Relaxed structures from a DFT study of one CH4 molecule in amorphous SiO2 with one OH group to six Si (modelled as Si36O75H6)

They can include metastable forms, forms that only their symmetry keeps from distorting, and reference structures, such as a clean host or a free molecule. Many lattices were held, and may come from another functional. Learned potentials proposed many of the starting structures, and made any amorphous part.

A cell of the film with one added CH4 (1 C, 10 H, 75 O and 36 Si atoms), relaxed in r2SCAN+rVV10:
122
Lattice="11.7475 0.0264 -0.0917 0.0264 11.8436 -0.0586 -0.0916 -0.0584 12.0127" pbc="T T T"
Si 2.797 6.467 0.08
Si 5.59 10.466 0.121
O 9.133 10.75 0.271
Si 9.972 7.423 0.365
O 1.936 7.797 0.425
O 9.586 5.873 0.507
O 0.502 9.977 0.468
O 2.033 5.138 0.554
Si 9.506 0.433 0.652
O 4.254 6.702 0.749
O 11.123 0.484 0.833
Si 10.024 4.343 0.81
H 6.214 4.59 0.83
O 4.937 9.304 1.026
O 6.012 11.763 0.987
Si 2.727 1.571 1.122
O 1.966 0.161 1.312
Si 0.555 11.29 1.4
O 11.455 4.357 1.544
O 1.781 2.76 1.636
O 8.92 3.605 1.746
Si 1.312 4.293 1.715
Si 4.762 7.871 1.747
O 10.432 8.055 1.77
O 4.098 1.549 1.973
O 8.901 0.968 2.059
Si 5.595 0.999 2.192
O 6.646 2.225 2.188
O 6.192 7.464 2.401
Si 8.226 2.365 2.547
O 7.491 9.774 2.836
O 3.596 8.02 2.867
O 0.363 10.881 2.949
O 1.756 4.989 3.099
H 6.987 10.559 3.104
Si 10.179 7.792 3.337
Si 7.178 8.296 3.398
O 5.7 0.167 3.592
O 8.597 7.544 3.588
O 10.988 6.459 3.755
O 8.392 2.546 4.156
Si 3.258 8.78 4.242
O 10.769 9.045 4.152
Si 0.325 9.975 4.282
O 4.134 10.119 4.305
O 1.681 9.059 4.389
O 2.243 2.891 4.581
Si 1.907 4.475 4.613
O 6.958 4.603 4.71
O 6.433 8.35 4.831
Si 4.802 11.506 4.768
O 4.936 2.668 4.899
H 5.371 3.535 4.919
O 9.638 4.644 5.038
Si 10.903 5.612 5.127
O 3.516 0.616 5.153
Si 8.287 3.791 5.195
H 6.672 5.383 5.22
Si 3.474 2.215 5.387
O 0.502 4.702 5.404
O 3.146 5.189 5.355
H 3.256 6.156 5.419
O 3.866 7.816 5.44
O 0.157 10.913 5.581
Si 5.419 7.888 5.982
O 5.781 11.292 6.035
O 10.743 6.675 6.327
O 5.901 6.415 6.466
O 8.16 3.448 6.786
O 3.1 2.494 6.948
H 0.221 3.333 6.947
O 5.504 8.935 7.188
Si 0.038 10.759 7.189
Si 6.157 10.414 7.343
O 5.061 4.122 7.438
O 11.375 2.915 7.476
O 7.748 10.245 7.478
O 1.147 9.67 7.613
O 10.336 10.249 7.559
Si 5.714 5.54 7.837
Si 10.161 6.737 7.835
O 0.331 0.331 7.929
O 9.046 7.938 7.911
Si 3.66 3.56 8.007
Si 8.36 4.214 8.214
O 9.58 5.268 8.187
O 2.317 7.42 8.22
Si 9.029 9.549 8.181
O 2.65 4.81 8.268
O 7.107 5.206 8.53
Si 0.072 1.76 8.627
Si 1.974 8.907 8.747
O 5.523 11.101 8.661
O 4.707 6.368 8.781
O 11.392 7.06 8.811
Si 3.089 6.215 8.943
O 3.411 9.601 8.964
O 3.123 0.33 9.313
O 3.902 2.83 9.43
O 8.479 3.114 9.395
O 1.358 2.202 9.506
Si 4.136 10.929 9.483
O 10.607 1.619 9.586
H 11.217 7.176 9.764
O 8.95 9.828 9.778
Si 2.826 1.759 9.992
O 1.2 8.98 10.165
Si 9.502 2.409 10.437
O 2.804 6.262 10.508
O 4.384 10.856 11.068
H 6.522 5.282 11.275
Si 8.343 9.654 11.263
O 6.753 9.867 11.281
O 8.855 1.309 11.448
O 10.121 3.558 11.393
H 5.12 4.189 11.407
O 11.156 7.661 11.395
H 6.76 3.526 11.512
O 2.977 1.735 11.582
Si 0.734 8.598 11.65
C 6.134 4.385 11.763
O 8.61 8.14 11.775

A cell of the film with one added CH4 (1 C, 10 H, 75 O and 36 Si atoms), relaxed in r2SCAN+rVV10:
122
Lattice="11.7475 0.0264 -0.0917 0.0264 11.8436 -0.0586 -0.0916 -0.0584 12.0127" pbc="T T T"
Si 2.783 6.453 0.091
Si 5.59 10.446 0.124
O 9.121 10.766 0.299
Si 9.987 7.43 0.357
O 1.946 7.801 0.434
O 9.607 5.878 0.458
O 0.494 9.977 0.472
Si 9.5 0.452 0.647
O 1.993 5.139 0.564
O 11.116 0.49 0.84
Si 10.016 4.345 0.769
O 4.25 6.655 0.758
O 4.951 9.255 0.997
O 5.994 11.735 1.009
Si 2.713 1.564 1.128
O 1.955 0.153 1.313
Si 0.543 11.29 1.404
O 11.424 4.328 1.547
O 1.768 2.753 1.644
O 8.861 3.644 1.666
Si 1.283 4.281 1.722
Si 4.775 7.833 1.741
O 10.455 8.032 1.772
O 8.886 1.023 2.033
O 4.079 1.53 1.985
O 6.61 2.24 2.139
Si 5.582 0.995 2.192
O 6.203 7.427 2.401
Si 8.186 2.416 2.497
O 7.471 9.742 2.798
O 3.618 8.006 2.866
O 0.35 10.883 2.954
O 1.724 4.975 3.107
H 7.03 10.545 3.116
Si 10.195 7.777 3.338
Si 7.184 8.271 3.393
O 5.713 0.195 3.609
O 8.611 7.537 3.587
O 11.002 6.447 3.765
O 8.349 2.64 4.095
Si 3.28 8.781 4.232
O 10.792 9.026 4.153
H 9.65 0.212 4.341
Si 0.34 9.964 4.28
O 4.155 10.124 4.287
O 1.703 9.059 4.366
O 2.243 2.887 4.594
Si 1.903 4.471 4.621
O 6.953 4.688 4.71
H 7.946 0.176 4.846
O 6.448 8.336 4.833
Si 4.816 11.507 4.774
O 4.935 2.685 4.908
H 5.331 3.571 4.924
O 9.643 4.655 5.059
Si 10.912 5.616 5.145
C 8.989 11.753 5.071
O 3.53 0.616 5.166
Si 8.264 3.844 5.178
H 9.061 10.678 5.229
O 3.154 5.191 5.339
H 6.651 5.432 5.262
Si 3.478 2.214 5.397
O 0.51 4.704 5.431
H 3.255 6.158 5.415
O 3.878 7.828 5.442
O 0.19 10.889 5.589
Si 5.428 7.893 5.989
O 5.789 11.284 6.044
H 9.211 0.435 6.054
O 10.753 6.689 6.338
O 5.894 6.423 6.494
O 8.128 3.467 6.764
H 0.228 3.339 6.936
O 3.105 2.488 6.96
O 5.519 8.939 7.195
Si 0.056 10.746 7.195
O 5.059 4.126 7.448
Si 6.169 10.417 7.36
O 11.385 2.908 7.459
O 7.756 10.239 7.528
O 1.167 9.662 7.62
O 10.361 10.231 7.585
Si 10.172 6.731 7.847
O 0.348 0.326 7.919
Si 5.71 5.542 7.86
O 9.062 7.936 7.946
Si 3.661 3.557 8.018
Si 8.35 4.213 8.2
O 9.575 5.26 8.168
O 2.328 7.415 8.228
Si 9.048 9.548 8.213
O 2.646 4.806 8.27
O 7.104 5.204 8.55
Si 0.081 1.754 8.612
O 5.527 11.112 8.669
O 4.703 6.355 8.815
O 11.408 7.023 8.825
Si 1.993 8.904 8.754
Si 3.083 6.205 8.957
O 3.43 9.598 8.964
O 3.124 0.329 9.324
O 3.901 2.832 9.443
O 8.474 3.106 9.374
O 1.356 2.201 9.504
Si 4.141 10.931 9.491
O 10.604 1.607 9.556
H 11.235 7.157 9.776
O 8.985 9.839 9.808
Si 2.822 1.758 10
O 1.221 8.984 10.173
Si 9.505 2.402 10.409
O 2.78 6.246 10.52
O 4.384 10.85 11.077
Si 8.351 9.667 11.282
O 6.76 9.879 11.274
O 8.861 1.305 11.423
O 10.136 3.552 11.358
O 11.167 7.673 11.388
O 2.966 1.735 11.59
Si 0.747 8.602 11.654
O 8.617 8.156 11.798

A cell of the film with one added CH4 (1 C, 10 H, 75 O and 36 Si atoms), relaxed in r2SCAN+rVV10:
122
Lattice="11.7475 0.0264 -0.0917 0.0264 11.8436 -0.0586 -0.0916 -0.0584 12.0127" pbc="T T T"
Si 2.775 6.49 0.078
Si 5.584 10.455 0.117
Si 9.987 7.406 0.349
O 9.113 10.742 0.285
O 1.934 7.834 0.427
O 0.47 10.009 0.397
O 9.596 5.854 0.464
O 2 5.169 0.553
Si 9.468 0.427 0.668
O 4.242 6.698 0.739
Si 10.024 4.327 0.795
O 11.078 0.48 0.896
O 4.927 9.299 1.025
O 5.998 11.758 0.978
Si 2.704 1.561 1.134
O 1.921 0.168 1.342
Si 0.523 11.27 1.399
O 11.444 4.353 1.547
O 1.787 2.781 1.624
O 8.899 3.606 1.722
Si 1.302 4.308 1.717
Si 4.761 7.862 1.743
O 10.464 8.008 1.763
O 8.816 0.97 2.05
O 4.069 1.519 1.994
O 6.594 2.257 2.14
Si 5.58 0.998 2.179
O 6.195 7.455 2.384
Si 8.171 2.386 2.527
O 7.505 9.755 2.835
O 3.612 8.008 2.88
O 0.363 10.755 2.917
O 1.747 5.005 3.098
H 7.009 10.545 3.102
Si 10.185 7.734 3.325
Si 7.187 8.273 3.385
H 11.13 2.593 3.482
O 5.719 0.179 3.585
O 8.598 7.507 3.555
O 10.975 6.393 3.745
H 10.526 0.979 3.934
H 0.525 1.303 4.093
C 11.275 1.739 4.149
O 8.298 2.571 4.138
O 10.776 8.969 4.167
Si 3.279 8.78 4.25
Si 0.328 9.903 4.281
O 4.132 10.137 4.29
O 1.698 9.017 4.415
O 2.342 2.941 4.563
Si 1.942 4.507 4.614
O 6.981 4.677 4.724
O 6.456 8.322 4.827
Si 4.82 11.514 4.76
H 5.406 3.56 4.946
O 5.009 2.674 4.971
O 9.672 4.572 5.061
Si 10.913 5.571 5.133
O 3.549 0.639 5.16
H 11.169 2.065 5.184
Si 8.27 3.8 5.201
O 3.172 5.244 5.345
H 6.692 5.43 5.271
Si 3.525 2.237 5.407
O 0.543 4.71 5.426
H 3.26 6.211 5.436
O 3.896 7.842 5.461
O 0.145 10.864 5.56
Si 5.45 7.89 5.996
O 5.802 11.285 6.021
O 10.724 6.652 6.314
O 5.911 6.42 6.503
O 8.125 3.457 6.794
O 3.097 2.501 6.959
H 0.265 3.425 7.042
O 5.557 8.94 7.196
Si 0.047 10.769 7.172
Si 6.186 10.429 7.341
O 11.397 2.981 7.531
O 5.044 4.132 7.464
O 7.779 10.28 7.484
O 1.177 9.708 7.607
O 10.362 10.255 7.585
Si 10.152 6.734 7.823
O 0.321 0.372 7.856
Si 5.702 5.545 7.869
O 9.052 7.951 7.9
Si 3.645 3.563 8.03
Si 8.338 4.214 8.227
O 9.549 5.277 8.186
O 2.314 7.425 8.192
Si 9.045 9.559 8.189
O 2.629 4.811 8.279
Si 0.067 1.765 8.627
O 7.084 5.194 8.577
Si 1.991 8.914 8.727
O 5.537 11.113 8.653
O 4.686 6.371 8.804
O 11.393 7.045 8.789
Si 3.065 6.223 8.942
O 3.436 9.591 8.946
O 3.132 0.323 9.302
O 8.473 3.112 9.405
O 1.344 2.166 9.536
O 3.879 2.834 9.454
Si 4.149 10.925 9.47
O 10.585 1.587 9.562
H 11.227 7.162 9.743
O 8.954 9.819 9.789
Si 2.82 1.738 10.005
O 1.211 8.974 10.14
Si 9.498 2.386 10.431
O 2.759 6.292 10.504
O 4.386 10.842 11.056
Si 8.341 9.642 11.271
O 6.749 9.849 11.283
O 8.847 1.29 11.442
O 10.14 3.52 11.391
O 11.163 7.658 11.372
O 2.974 1.69 11.594
Si 0.73 8.61 11.624
O 8.618 8.133 11.787

A cell of the film with one added CH4 (1 C, 10 H, 75 O and 36 Si atoms), relaxed in r2SCAN+rVV10:
122
Lattice="11.7475 0.0264 -0.0917 0.0264 11.8436 -0.0586 -0.0916 -0.0584 12.0127" pbc="T T T"
Si 2.796 6.562 0.045
Si 5.631 10.535 0.085
O 9.138 10.75 0.293
Si 9.992 7.41 0.367
O 1.929 7.884 0.401
O 0.475 10.04 0.405
O 9.604 5.856 0.469
O 2.094 5.243 0.626
O 4.295 6.881 0.576
Si 9.489 0.439 0.669
O 11.107 0.525 0.832
Si 10.054 4.333 0.801
O 6.107 11.82 0.939
O 4.934 9.444 1.038
Si 2.733 1.571 1.129
O 1.935 0.191 1.376
H 4.561 4.344 1.365
Si 0.525 11.313 1.393
O 11.498 4.375 1.502
O 1.854 2.817 1.623
Si 1.353 4.339 1.726
Si 4.787 7.968 1.672
O 8.959 3.61 1.766
O 10.496 7.99 1.78
O 4.122 1.506 1.946
O 8.903 0.97 2.085
Si 5.635 1.008 2.165
O 6.668 2.249 2.184
O 6.228 7.567 2.302
C 4.867 4.624 2.373
H 5.912 4.926 2.357
Si 8.244 2.376 2.565
H 4.248 5.445 2.733
O 3.621 8.033 2.804
O 7.568 9.811 2.931
O 0.294 10.847 2.918
H 4.748 3.774 3.037
O 1.72 4.99 3.15
H 7.025 10.586 3.147
Si 10.198 7.736 3.342
Si 7.204 8.307 3.378
O 8.606 7.518 3.544
O 5.721 0.17 3.562
O 10.976 6.395 3.789
O 8.384 2.544 4.177
Si 3.276 8.781 4.189
O 10.791 8.982 4.166
O 1.704 9.08 4.335
Si 0.317 9.952 4.258
O 4.177 10.105 4.276
O 2.306 2.868 4.576
Si 1.914 4.44 4.643
Si 4.84 11.493 4.746
O 6.961 4.596 4.776
O 6.437 8.263 4.8
O 4.988 2.608 5.042
H 5.403 3.486 5.073
O 9.639 4.602 5.106
O 3.545 0.58 5.18
Si 8.28 3.764 5.246
Si 10.912 5.558 5.168
H 6.673 5.375 5.285
Si 3.491 2.175 5.439
O 0.501 4.627 5.437
O 3.131 5.175 5.397
H 3.24 6.145 5.42
O 3.858 7.798 5.384
O 0.14 10.898 5.551
Si 5.402 7.861 5.951
O 5.853 11.267 5.984
O 10.774 6.624 6.367
O 5.852 6.399 6.49
O 8.132 3.406 6.833
O 3.05 2.476 6.98
H 0.198 3.343 6.956
O 5.486 8.932 7.138
Si 0.035 10.762 7.161
Si 6.177 10.392 7.308
O 11.353 2.943 7.5
O 5.011 4.114 7.47
O 7.759 10.187 7.498
O 1.188 9.718 7.58
O 10.353 10.217 7.555
O 0.288 0.349 7.885
Si 5.665 5.533 7.865
Si 10.182 6.685 7.87
Si 3.6 3.565 8.026
O 9.091 7.907 7.954
Si 8.314 4.199 8.249
O 9.542 5.239 8.211
O 2.311 7.451 8.174
Si 9.056 9.519 8.2
O 2.587 4.82 8.253
Si 0.022 1.754 8.625
O 7.062 5.197 8.55
O 5.52 11.108 8.599
Si 1.982 8.934 8.723
O 4.654 6.352 8.813
O 11.425 6.95 8.847
Si 3.027 6.227 8.924
O 3.424 9.6 8.996
O 3.119 0.34 9.265
Si 4.149 10.954 9.448
O 1.297 2.158 9.537
O 3.826 2.858 9.462
O 8.414 3.122 9.452
O 10.534 1.597 9.555
H 11.251 7.111 9.793
O 8.991 9.814 9.796
Si 2.781 1.74 9.992
O 1.159 9.005 10.114
Si 9.464 2.391 10.448
O 2.682 6.288 10.478
O 4.442 10.942 11.027
Si 8.366 9.65 11.277
O 6.774 9.866 11.263
O 10.132 3.518 11.398
O 11.152 7.686 11.379
O 8.817 1.299 11.466
O 2.947 1.672 11.577
Si 0.712 8.648 11.611
O 8.62 8.145 11.82

A cell of the film with one added CH4 (1 C, 10 H, 75 O and 36 Si atoms), relaxed in r2SCAN+rVV10:
122
Lattice="11.7475 0.0264 -0.0917 0.0264 11.8436 -0.0586 -0.0916 -0.0584 12.0127" pbc="T T T"
O 8.76 8.168 -0.095
Si 2.833 6.535 0.142
Si 5.669 10.496 0.189
O 9.179 10.716 0.392
Si 10.044 7.375 0.456
O 1.975 7.865 0.49
O 0.509 10.015 0.489
O 9.657 5.82 0.558
O 2.117 5.221 0.718
O 4.331 6.844 0.682
Si 9.528 0.406 0.766
O 11.144 0.495 0.935
Si 10.098 4.296 0.899
O 6.139 11.786 1.038
O 4.97 9.409 1.146
Si 2.778 1.54 1.223
O 1.974 0.162 1.457
H 4.542 4.316 1.492
Si 0.566 11.282 1.484
O 11.536 4.334 1.613
O 1.899 2.789 1.71
Si 1.392 4.308 1.823
Si 4.825 7.932 1.777
O 8.997 3.578 1.86
O 10.552 7.952 1.87
O 4.158 1.47 2.056
O 8.937 0.938 2.179
Si 5.673 0.975 2.265
O 6.704 2.217 2.277
H 5.943 4.904 2.408
O 6.269 7.531 2.401
C 4.903 4.594 2.483
Si 8.28 2.345 2.659
H 4.3 5.411 2.88
O 3.661 7.997 2.912
O 7.605 9.779 3.022
O 0.349 10.809 3.01
H 4.827 3.741 3.148
O 1.767 4.959 3.245
H 7.064 10.553 3.244
Si 10.246 7.702 3.431
Si 7.248 8.273 3.471
O 8.653 7.488 3.627
O 5.766 0.139 3.664
O 11.019 6.36 3.881
O 8.421 2.51 4.271
Si 3.323 8.749 4.295
O 10.838 8.949 4.256
O 1.751 9.051 4.444
Si 0.362 9.92 4.354
O 4.225 10.072 4.377
O 2.353 2.84 4.672
Si 1.962 4.412 4.739
Si 4.884 11.463 4.846
O 7.01 4.568 4.871
O 6.489 8.227 4.897
O 5.035 2.575 5.143
H 5.449 3.452 5.177
O 9.694 4.556 5.195
O 3.587 0.549 5.276
Si 8.327 3.731 5.34
Si 10.957 5.524 5.26
H 6.722 5.345 5.382
Si 3.535 2.144 5.535
O 0.553 4.605 5.537
O 3.183 5.146 5.49
H 3.289 6.115 5.523
O 3.909 7.77 5.491
O 0.175 10.868 5.644
Si 5.455 7.83 6.052
O 5.894 11.241 6.088
O 10.806 6.595 6.454
O 5.905 6.369 6.593
O 8.181 3.376 6.928
O 3.094 2.446 7.076
H 0.252 3.319 7.069
O 5.544 8.902 7.237
Si 0.083 10.734 7.256
Si 6.229 10.364 7.408
O 11.408 2.917 7.612
O 5.056 4.084 7.56
O 7.813 10.165 7.588
O 1.239 9.687 7.665
O 10.406 10.19 7.665
O 0.344 0.32 7.977
Si 5.714 5.499 7.964
Si 10.224 6.658 7.961
O 9.134 7.881 8.048
Si 3.646 3.536 8.121
Si 8.364 4.166 8.345
O 2.633 4.79 8.348
O 9.587 5.213 8.306
O 2.362 7.419 8.269
Si 9.103 9.492 8.299
Si 0.078 1.721 8.727
O 7.108 5.157 8.653
O 5.578 11.072 8.706
Si 2.031 8.905 8.81
O 4.702 6.316 8.913
O 11.473 6.926 8.929
Si 3.075 6.195 9.022
O 3.473 9.572 9.079
O 3.18 0.311 9.362
O 8.472 3.087 9.546
Si 4.202 10.919 9.545
O 1.352 2.12 9.643
O 3.878 2.832 9.556
O 10.591 1.557 9.658
H 11.302 7.084 9.876
O 9.026 9.782 9.895
Si 2.841 1.709 10.091
O 1.208 8.979 10.201
Si 9.516 2.353 10.545
O 2.727 6.258 10.574
O 4.48 10.894 11.126
Si 8.407 9.614 11.378
O 6.814 9.825 11.372
O 10.183 3.477 11.499
O 11.199 7.655 11.464
O 8.861 1.263 11.558
O 3.015 1.644 11.675
Si 0.756 8.622 11.697

A cell of the film with one added CH4 (1 C, 10 H, 75 O and 36 Si atoms), relaxed in r2SCAN+rVV10:
122
Lattice="11.7475 0.0264 -0.0917 0.0264 11.8436 -0.0586 -0.0916 -0.0584 12.0127" pbc="T T T"
Si 5.509 10.508 0.012
O 9.112 10.849 0.074
Si 9.948 7.508 0.167
O 1.94 7.882 0.243
O 1.945 5.223 0.348
O 9.589 5.947 0.312
O 0.494 10.051 0.327
Si 9.498 0.526 0.465
O 4.216 6.718 0.605
O 11.114 0.564 0.654
Si 10.031 4.427 0.674
O 4.881 9.334 0.913
O 5.877 11.83 0.869
Si 2.73 1.671 0.989
O 1.961 0.256 1.107
Si 0.554 11.385 1.228
O 1.735 2.845 1.444
Si 1.283 4.383 1.55
O 11.421 4.468 1.486
O 8.873 3.694 1.55
Si 4.71 7.891 1.61
O 10.356 8.166 1.576
O 8.891 1.057 1.873
O 4.048 1.654 1.926
Si 5.542 1.071 2.098
O 6.624 2.274 2.066
O 6.148 7.492 2.257
Si 8.214 2.446 2.378
O 7.413 9.837 2.629
O 3.537 8.043 2.724
O 0.381 10.999 2.786
O 1.813 5.068 2.907
H 6.935 10.618 2.949
Si 10.136 7.914 3.148
Si 7.13 8.363 3.225
O 8.562 7.639 3.428
O 5.657 0.237 3.5
O 10.983 6.604 3.558
O 10.712 9.187 3.946
O 8.441 2.644 3.98
Si 3.198 8.839 4.079
Si 0.292 10.084 4.11
O 4.058 10.191 4.116
O 1.622 9.13 4.232
O 2.218 2.973 4.435
Si 1.912 4.564 4.43
O 6.945 4.63 4.576
Si 4.716 11.562 4.643
O 6.381 8.449 4.654
O 4.901 2.7 4.807
H 5.351 3.56 4.838
O 9.624 4.807 4.844
Si 10.912 5.749 4.926
O 3.434 0.68 5.027
Si 8.322 3.884 5.028
H 6.652 5.424 5.058
O 0.496 4.818 5.185
O 3.149 5.266 5.182
Si 3.421 2.278 5.268
H 3.243 6.233 5.259
O 3.82 7.889 5.28
O 0.118 11.028 5.406
Si 5.381 7.937 5.796
O 5.626 11.322 5.953
O 10.802 6.822 6.127
O 5.885 6.466 6.255
O 8.263 3.537 6.625
O 3.034 2.582 6.829
H 0.328 3.416 6.852
O 5.478 8.928 7.042
Si -0.008 10.887 7.014
O 4.992 4.226 7.234
O 7.706 10.313 7.219
Si 6.105 10.411 7.203
O 11.48 3.037 7.404
O 0.979 9.685 7.426
O 10.256 10.52 7.411
Si 5.696 5.613 7.64
Si 10.211 6.901 7.627
O 9.116 8.112 7.706
O 0.416 0.425 7.761
Si 3.591 3.701 7.839
H 5.519 1.439 7.95
H 7.297 1.396 7.993
Si 8.419 4.351 8.034
O 2.586 4.963 8.043
O 9.578 5.458 7.963
Si 8.991 9.711 7.988
O 2.326 7.555 8.056
O 7.092 5.256 8.322
C 6.401 1.74 8.511
Si 0.135 1.825 8.514
H 6.404 2.818 8.598
O 4.699 6.448 8.592
O 11.433 7.176 8.632
Si 1.887 9.02 8.559
O 5.565 10.955 8.614
O 3.264 9.831 8.694
Si 3.076 6.331 8.759
O 3.347 0.541 9.172
O 3.829 3.094 9.319
O 8.639 3.35 9.279
O 10.628 1.671 9.42
Si 4.13 10.995 9.35
H 6.37 1.312 9.514
O 1.381 2.204 9.471
H 11.236 7.264 9.583
O 8.825 9.969 9.58
Si 2.902 1.904 9.896
O 1.176 9.09 10.008
Si 9.581 2.518 10.293
O 2.804 6.342 10.329
O 4.287 10.816 10.939
Si 8.29 9.753 11.088
O 11.155 7.74 11.228
O 6.703 9.946 11.2
O 8.866 1.425 11.269
O 10.249 3.599 11.299
O 3.105 1.85 11.482
O 8.602 8.226 11.542
Si 0.725 8.685 11.49
Si 2.674 6.472 11.912

A cell of the film with one added CH4 (1 C, 10 H, 75 O and 36 Si atoms), relaxed in r2SCAN+rVV10:
122
Lattice="12.1212 -0.1404 -0.359 -0.1419 11.7578 -0.3131 -0.3611 -0.3112 11.8695" pbc="T T T"
O 7.952 0.972 -0.226
O 9.278 9.586 -0.195
O 0.442 0.037 0.043
Si 1.952 0.591 0.195
Si 7.631 4.337 0.206
O 10.508 1.379 0.304
O 8.83 3.335 0.604
O 7.955 5.867 0.581
Si 8.998 1.729 0.745
O 1.787 2.112 0.699
Si 2.239 3.651 0.761
O 6.299 3.769 0.907
O 2.565 11.376 0.943
O 3.491 7.629 1.167
O 3.735 3.614 1.345
Si 9.763 9.257 1.311
O 11.379 9.265 1.347
O 1.289 4.583 1.681
O 9.37 7.755 1.759
Si 5.124 4.154 1.927
Si 8.046 6.84 1.875
O 6.832 7.928 1.905
O 5.06 5.751 2.064
O 8.812 1.221 2.262
O 0.468 7.07 2.27
O 9.134 10.364 2.299
Si 3.992 6.879 2.506
Si 2.125 10.958 2.459
O 1.65 9.418 2.629
Si 0.248 8.614 2.706
Si 1.224 5.743 2.81
O 5.78 10.195 2.806
O 1.047 0.19 3.148
O 8.077 5.838 3.143
O 2.731 6.185 3.242
Si 6.151 8.669 3.17
Si 9.28 0.071 3.312
O 5.456 3.487 3.341
O 4.759 7.891 3.508
O 3.362 11.131 3.461
O 10.783 0.351 3.847
O 5.633 0.914 3.804
O 11.71 8.514 3.826
Si 4.934 11.171 3.785
O 0.352 2.555 4.083
O 0.437 5.179 4.097
H 7.964 6.107 4.062
Si 0.195 0.96 4.267
O 3.34 2.28 4.261
Si 4.963 2.311 4.302
O 7.176 8.644 4.414
H 7.473 0.625 4.452
O 8.272 0.085 4.575
H 2.879 1.83 4.983
Si 0.242 3.874 5.014
O 10.878 3.701 5.321
Si 11.201 8.678 5.34
O 5.065 10.765 5.343
O 9.605 8.99 5.414
O 0.842 0.6 5.716
O 5.515 2.555 5.795
H 2.789 7.093 5.788
Si 8.061 8.625 5.751
H 5.924 10.648 5.774
O 1.365 3.907 6.185
O 11.536 7.319 6.152
H 2.726 8.821 6.223
O 4.622 4.929 6.322
O 7.968 7.103 6.299
O -0.096 10.021 6.379
C 3.028 7.827 6.562
H 4.107 7.856 6.738
Si 0.391 11.503 6.741
Si 10.403 4.019 6.834
H 4.279 5.684 6.813
O 7.386 9.651 6.834
Si 4.825 3.45 6.941
O 8.955 4.734 6.876
O 3.394 2.754 7.356
O 11.539 5.018 7.454
Si 8.495 6.168 7.516
H 2.501 7.578 7.486
O 11.477 0.313 7.553
Si 1.959 3.477 7.623
Si 11.371 6.617 7.602
O 10.392 2.693 7.749
O 1.898 -0.234 7.927
O 9.851 6.851 8.121
O 5.837 3.423 8.195
Si 11.567 1.739 8.313
O 0.908 2.509 8.376
Si 7.221 9.781 8.453
O 2.316 4.71 8.632
O 7.325 6.056 8.598
O 3.542 10.184 8.938
O 7.094 11.349 8.898
O 0.331 7.302 9.014
O 5.875 9.043 8.997
O 8.514 9.055 9.1
Si 2.109 10.897 9.057
H 7.328 5.372 9.289
O 0.918 9.844 9.352
Si 5.673 3.196 9.772
O 11.375 1.517 9.896
Si 4.702 9.666 9.938
O 9.884 11.027 9.92
O 5.708 1.619 10.106
Si 2.897 4.699 10.15
Si 0.374 8.519 10.082
O 4.289 3.875 10.247
O 10.974 8.616 10.202
Si 9.6 9.463 10.221
Si 6.514 0.28 10.512
O 6.95 3.954 10.47
O 2.302 0.209 10.601
O 3.15 6.217 10.612
O 5.33 10.924 10.76
Si 10.933 0.381 10.956
O 4.059 8.616 10.968
O 1.848 3.975 11.141
O 1.419 8.123 11.252
Si 2.935 7.569 11.465
